Relaxed surfaces of BTe7Ni12Ge4 (R3m)

Miller indices refer to the conventional cell with roughly a = 7.8 Å, c = 24.0 Å. A slab's termination, or an adsorbate's site, needn't be the most stable one. Unless it was free, the lattice is the bulk crystal's, which may come from another functional.

A (0001) slab (2 B, 8 Ge, 24 Ni and 14 Te atoms), relaxed in RPBE with the first 16 atoms held:
48
Lattice="7.7665 0 0 -3.8832 6.726 0 0 0 28.2202" pbc="T T F"
Ni 1.712 0.989 11.328
Ni 6.054 0.989 11.328
Ni 0 4.484 11.263
Ni 3.883 4.749 11.328
B 0 0 11.716
Te 3.883 0.033 12.516
Te 1.97 3.346 12.516
Te 5.796 3.346 12.516
Te 0 4.484 15.704
Te 1.977 1.142 15.791
Te 5.789 1.142 15.791
Te 3.883 4.443 15.791
Ni 0 2.242 17.036
Ni -1.941 5.605 17.036
Ni 1.941 5.605 17.036
Ni 3.883 2.242 17.124
Te 0 0 7.101
Te -1.904 3.385 7.177
Te 1.904 3.385 7.177
Te 0 6.682 7.177
Ni 1.946 1.124 8.434
Ni 5.821 1.124 8.434
Ni 3.883 4.479 8.434
Ni 0 4.484 8.529
Ge 3.883 2.242 9.534
Ni 0 0 9.695
Ni 3.883 0.031 9.901
Ge 0 2.257 9.924
Ni 1.969 3.347 9.901
Ni 5.798 3.347 9.901
Ge -1.929 5.598 9.924
Ge 1.929 5.598 9.924
Ge 0 0 18.119
Ni 0 4.484 18.301
Ge 3.883 0.017 18.524
Ni 1.909 1.102 18.548
Ni 5.858 1.102 18.548
Ge 1.956 3.354 18.524
Ge 5.81 3.354 18.524
Ni 3.883 4.522 18.548
Ni 3.883 2.242 19.87
Ni 0 2.505 19.932
Ni -1.713 5.473 19.932
Ni 1.713 5.473 19.932
B 0 4.484 20.307
Te 1.91 1.103 21.14
Te 5.856 1.103 21.14
Te 3.883 4.52 21.14

A (0001) slab (2 B, 8 Ge, 24 Ni and 14 Te atoms), relaxed in RPBE with the first 24 atoms held:
48
Lattice="7.7665 0 0 -3.8832 6.726 0 0 0 28.2202" pbc="T T F"
Te 0 0 5.851
Te -1.904 3.385 5.927
Te 1.904 3.385 5.927
Te 0 6.682 5.927
Ni 1.946 1.124 7.184
Ni 5.821 1.124 7.184
Ni 3.883 4.479 7.184
Ni 0 4.484 7.279
Ge 3.883 2.242 8.284
Ni 0 0 8.445
Ni 3.883 0.031 8.651
Ge 0 2.257 8.674
Ni 1.969 3.347 8.651
Ni 5.798 3.347 8.651
Ge -1.929 5.598 8.674
Ge 1.929 5.598 8.674
Ni 0 4.484 10.013
Ni 1.712 0.989 10.078
Ni 6.054 0.989 10.078
Ni 3.883 4.749 10.078
B 0 0 10.466
Te 3.883 0.033 11.266
Te 1.97 3.346 11.266
Te 5.796 3.346 11.266
Te 1.984 1.146 16.636
Te 5.782 1.146 16.636
Te 3.883 4.435 16.636
Te 0 4.484 16.558
Ni 0 2.23 17.895
Ni -1.952 5.611 17.895
Ni 1.952 5.611 17.895
Ni 3.883 2.242 18
Ge 0 0 18.981
Ni 0 4.484 19.143
Ge 3.883 0.018 19.379
Ni 1.909 1.102 19.406
Ni 5.858 1.102 19.406
Ge 1.957 3.354 19.379
Ge 5.809 3.354 19.379
Ni 3.883 4.522 19.406
Ni 3.883 2.242 20.732
Ni 0 2.503 20.779
Ni -1.716 5.475 20.779
Ni 1.716 5.475 20.779
B 0 4.484 21.151
Te 1.908 1.101 22
Te 5.859 1.101 22
Te 3.883 4.523 22

A (0001) slab (2 B, 8 Ge, 24 Ni and 14 Te atoms), relaxed in RPBE with the first 24 atoms held:
48
Lattice="7.7665 0 0 -3.8832 6.726 0 0 0 28.2202" pbc="T T F"
Te 1.91 1.103 5.83
Te 5.856 1.103 5.83
Te 3.883 4.52 5.83
B 0 4.484 6.663
Ni 0 2.505 7.038
Ni -1.713 5.473 7.038
Ni 1.713 5.473 7.038
Ni 3.883 2.242 7.1
Ge 3.883 0.017 8.446
Ni 1.909 1.102 8.422
Ni 5.858 1.102 8.422
Ge 1.956 3.354 8.446
Ge 5.81 3.354 8.446
Ni 3.883 4.522 8.422
Ni 0 4.484 8.669
Ge 0 0 8.851
Ni 3.883 2.242 9.846
Ni 0 2.242 9.934
Ni -1.941 5.605 9.934
Ni 1.941 5.605 9.934
Te 1.977 1.142 11.18
Te 5.789 1.142 11.18
Te 3.883 4.443 11.18
Te 0 4.484 11.266
Te 3.883 0.039 16.401
Te 1.975 3.343 16.401
Te 5.791 3.343 16.401
B 0 0 17.25
Ni 1.715 0.99 17.622
Ni 6.051 0.99 17.622
Ni 3.883 4.745 17.622
Ni 0 4.484 17.669
Ni 3.883 0.038 18.995
Ge 0 2.26 19.023
Ni 1.974 3.344 18.995
Ni 5.792 3.344 18.995
Ge -1.926 5.596 19.023
Ge 1.926 5.596 19.023
Ni 0 0 19.258
Ge 3.883 2.242 19.421
Ni 0 4.484 20.401
Ni 1.952 1.127 20.506
Ni 5.815 1.127 20.506
Ni 3.883 4.472 20.506
Te 0 0 21.844
Te -1.899 3.388 21.766
Te 1.899 3.388 21.766
Te 0 6.676 21.766

A (0001) slab with Cl added as an adsorbate (2 B, 1 Cl, 8 Ge, 24 Ni and 14 Te atoms), relaxed in RPBE with the first 24 atoms held:
49
Lattice="7.7665 0 0 -3.8832 6.726 0 0 0 28.2202" pbc="T T F"
Te 0 0 5.851
Te -1.904 3.385 5.927
Te 1.904 3.385 5.927
Te 0 6.682 5.927
Ni 1.946 1.124 7.184
Ni 5.821 1.124 7.184
Ni 3.883 4.479 7.184
Ni 0 4.484 7.279
Ge 3.883 2.242 8.284
Ni 0 0 8.445
Ni 3.883 0.031 8.651
Ge 0 2.257 8.674
Ni 1.969 3.347 8.651
Ni 5.798 3.347 8.651
Ge -1.929 5.598 8.674
Ge 1.929 5.598 8.674
Ni 0 4.484 10.013
Ni 1.712 0.989 10.078
Ni 6.054 0.989 10.078
Ni 3.883 4.749 10.078
B 0 0 10.466
Te 3.883 0.033 11.266
Te 1.97 3.346 11.266
Te 5.796 3.346 11.266
Te 0.046 4.457 16.524
Te 2.001 1.076 16.559
Te 5.882 1.088 16.579
Te 3.952 4.455 16.559
Ni 3.954 2.201 17.82
Ni 0.049 2.277 17.848
Ni -1.836 5.544 17.843
Ni 1.936 5.545 17.848
Ni 2.008 1.109 19.15
Ni 3.927 4.432 19.15
Ni 5.885 1.087 19.213
Ge 1.966 3.349 19.155
Ge -3.826 6.693 19.153
Ge -1.9 3.334 19.441
Ge 0.046 6.704 19.441
Ni 0.014 4.476 19.464
Ni -2.087 5.689 20.549
Ni 3.932 2.214 20.61
Ni 0.118 2.28 20.631
Ni 1.968 5.484 20.631
B 0.54 4.172 21.402
Te 1.978 1.109 21.917
Te 5.919 1.067 21.878
Te 3.911 4.459 21.917
Cl 0.116 4.417 23.122

A (0001) slab (2 B, 8 Ge, 24 Ni and 14 Te atoms), relaxed in RPBE with the first 24 atoms held:
48
Lattice="7.7665 0 0 -3.8832 6.726 0 0 0 28.2202" pbc="T T F"
Te 0 0 5.851
Te -1.904 3.385 5.927
Te 1.904 3.385 5.927
Te 0 6.682 5.927
Ni 1.946 1.124 7.184
Ni 5.821 1.124 7.184
Ni 3.883 4.479 7.184
Ni 0 4.484 7.279
Ge 3.883 2.242 8.284
Ni 0 0 8.445
Ni 3.883 0.031 8.651
Ge 0 2.257 8.674
Ni 1.969 3.347 8.651
Ni 5.798 3.347 8.651
Ge -1.929 5.598 8.674
Ge 1.929 5.598 8.674
Ni 0 4.484 10.013
Ni 1.712 0.989 10.078
Ni 6.054 0.989 10.078
Ni 3.883 4.749 10.078
B 0 0 10.466
Te 3.883 0.033 11.266
Te 1.97 3.346 11.266
Te 5.796 3.346 11.266
Te 0.008 4.48 16.649
Te 2.002 1.091 16.678
Te 5.846 1.109 16.708
Te 3.94 4.447 16.678
Ni 0.04 2.25 17.952
Ni 3.936 2.211 17.986
Ni -1.905 5.584 17.958
Ni 1.955 5.567 17.952
Ge 1.972 3.346 19.132
Ge -3.837 6.699 19.221
Ni 1.977 1.122 19.337
Ni 3.9 4.453 19.337
Ni 5.875 1.092 19.377
Ni 0.009 4.479 19.365
Ge -1.925 3.349 19.604
Ge 0.02 6.719 19.604
Ni -2.059 5.673 20.694
Ni 3.917 2.223 20.758
Ni 0.064 2.328 20.8
Ni 1.899 5.507 20.8
B 0.717 4.07 21.181
Te 1.946 1.125 22.056
Te 5.87 1.095 22.064
Te 3.882 4.478 22.056

A (0001) slab with OH added as an adsorbate (2 B, 8 Ge, 1 H, 24 Ni, 1 O and 14 Te atoms), relaxed in RPBE with the first 24 atoms held:
50
Lattice="7.7665 0 0 -3.8832 6.726 0 0 0 28.2202" pbc="T T F"
Te 0 0 5.851
Te -1.904 3.385 5.927
Te 1.904 3.385 5.927
Te 0 6.682 5.927
Ni 1.946 1.124 7.184
Ni 5.821 1.124 7.184
Ni 3.883 4.479 7.184
Ni 0 4.484 7.279
Ge 3.883 2.242 8.284
Ni 0 0 8.445
Ni 3.883 0.031 8.651
Ge 0 2.257 8.674
Ni 1.969 3.347 8.651
Ni 5.798 3.347 8.651
Ge -1.929 5.598 8.674
Ge 1.929 5.598 8.674
Ni 0 4.484 10.013
Ni 1.712 0.989 10.078
Ni 6.054 0.989 10.078
Ni 3.883 4.749 10.078
B 0 0 10.466
Te 3.883 0.033 11.266
Te 1.97 3.346 11.266
Te 5.796 3.346 11.266
Te -0.011 4.386 16.482
Te 1.867 0.986 16.606
Te 5.822 1.036 16.604
Te 3.887 4.386 16.604
Ni 3.836 2.123 17.829
Ni -0.038 2.281 17.901
Ni -1.847 5.414 17.901
Ni 1.83 5.448 17.885
Ni 1.913 1.012 19.174
Ni 5.771 1.028 19.171
Ge 1.881 3.262 19.241
Ni 3.856 4.346 19.172
Ge -0.037 6.585 19.242
Ge 3.841 6.61 19.243
Ge 5.826 3.271 19.522
Ni -0.009 4.386 19.759
Ni -0.036 1.942 20.606
Ni 3.841 2.125 20.615
Ni -2.139 5.586 20.606
Ni 1.985 5.538 20.671
B 0.479 4.667 21.62
Te 1.919 1.015 21.956
Te 5.776 1.025 21.96
Te 3.857 4.351 21.96
O 0.195 4.504 22.926
H -0.637 4.025 23.091

A (0001) slab (2 B, 8 Ge, 24 Ni and 14 Te atoms), relaxed in RPBE with the first 24 atoms held:
48
Lattice="7.7665 0 0 -3.8832 6.726 0 0 0 28.2202" pbc="T T F"
Te 0 0 5.851
Te -1.904 3.385 5.927
Te 1.904 3.385 5.927
Te 0 6.682 5.927
Ni 1.946 1.124 7.184
Ni 5.821 1.124 7.184
Ni 3.883 4.479 7.184
Ni 0 4.484 7.279
Ge 3.883 2.242 8.284
Ni 0 0 8.445
Ni 3.883 0.031 8.651
Ge 0 2.257 8.674
Ni 1.969 3.347 8.651
Ni 5.798 3.347 8.651
Ge -1.929 5.598 8.674
Ge 1.929 5.598 8.674
Ni 0 4.484 10.013
Ni 1.712 0.989 10.078
Ni 6.054 0.989 10.078
Ni 3.883 4.749 10.078
B 0 0 10.466
Te 3.883 0.033 11.266
Te 1.97 3.346 11.266
Te 5.796 3.346 11.266
Te 0.199 4.548 16.709
Te 2.183 1.21 16.801
Te 5.981 1.209 16.8
Te 4.081 4.5 16.8
Ni 0.198 2.296 18.045
Ni -1.753 5.674 18.045
Ni 2.149 5.675 18.045
Ni 4.082 2.307 18.155
Ge 0.198 0.064 19.148
Ni 0.199 4.549 19.289
Ge 4.082 0.079 19.559
Ni 2.11 1.168 19.553
Ni 6.053 1.168 19.554
Ge -1.756 3.42 19.554
Ge 2.153 3.42 19.559
Ni 4.082 4.583 19.554
Ni 4.082 2.306 20.884
Ni 0.198 2.568 20.932
Ni -1.517 5.538 20.932
Ni 1.915 5.54 20.932
B 0.2 4.549 21.3
Te 2.104 1.164 22.15
Te 6.059 1.165 22.151
Te 4.082 4.589 22.151
